Relaxed surfaces of PtCu3 (Pm-3m)

Miller indices refer to the conventional cell with roughly a = 3.7 Å. A slab's termination, or an adsorbate's site, needn't be the most stable one. Unless it was free, the lattice is the bulk crystal's, which may come from another functional.

A (221) slab (54 Cu and 18 Pt atoms), relaxed in r2SCAN:
72
Lattice="5.2103 0 0 0 15.6308 0 0 0 25.2727" pbc="T T F"
Cu 0 14.671 7.219
Pt 2.605 14.678 7.239
Cu 1.325 12.548 7.796
Cu 3.885 12.548 7.796
Cu 1.255 4.731 7.871
Cu 3.955 4.731 7.871
Cu 0 2.631 8.347
Pt 2.605 2.624 8.368
Pt 0 10.44 8.391
Cu 2.605 10.445 8.362
Cu 1.296 0.474 8.909
Cu 3.914 0.474 8.909
Cu 1.278 8.271 8.941
Cu 3.933 8.271 8.941
Cu 0 6.148 9.502
Pt 2.605 6.146 9.5
Pt 0 13.918 9.621
Cu 2.605 13.913 9.623
Cu 1.305 3.925 10.199
Cu 3.905 3.925 10.199
Cu 1.305 11.728 10.213
Cu 3.905 11.728 10.213
Pt 0 1.729 10.795
Cu 2.605 1.728 10.797
Cu 0 9.542 10.798
Pt 2.605 9.544 10.795
Cu 1.298 7.373 11.381
Cu 3.913 7.373 11.381
Cu 1.303 15.212 11.431
Cu 3.907 15.212 11.431
Pt 0 5.211 12.012
Cu 2.605 5.221 12.001
Cu 0 13.041 12.047
Pt 2.605 13.038 12.04
Cu 1.303 3.039 12.636
Cu 3.908 3.039 12.636
Cu 1.303 10.855 12.636
Cu 3.908 10.855 12.636
Pt 0 8.671 13.233
Cu 2.605 8.669 13.225
Cu 0 0.858 13.272
Pt 2.605 0.867 13.261
Cu 1.302 6.498 13.841
Cu 3.908 6.498 13.841
Cu 1.307 14.336 13.892
Cu 3.903 14.336 13.892
Pt 2.605 4.35 14.478
Cu 0 4.35 14.476
Pt 0 12.166 14.477
Cu 2.605 12.168 14.474
Cu 1.3 2.153 15.074
Cu 3.91 2.153 15.074
Cu 1.3 9.981 15.06
Cu 3.91 9.981 15.06
Cu 0 7.796 15.65
Pt 2.605 7.792 15.651
Pt 0 15.563 15.773
Cu 2.605 15.561 15.771
Cu 1.327 13.439 16.332
Cu 3.883 13.439 16.332
Cu 1.309 5.605 16.364
Cu 3.901 5.605 16.364
Cu 2.605 3.448 16.925
Pt 0 3.455 16.905
Cu 0 11.264 16.911
Pt 2.605 11.269 16.882
Cu 1.35 1.347 17.401
Cu 3.86 1.347 17.401
Cu 1.28 9.162 17.477
Cu 3.93 9.162 17.477
Pt 0 7.031 18.034
Cu 2.605 7.038 18.053
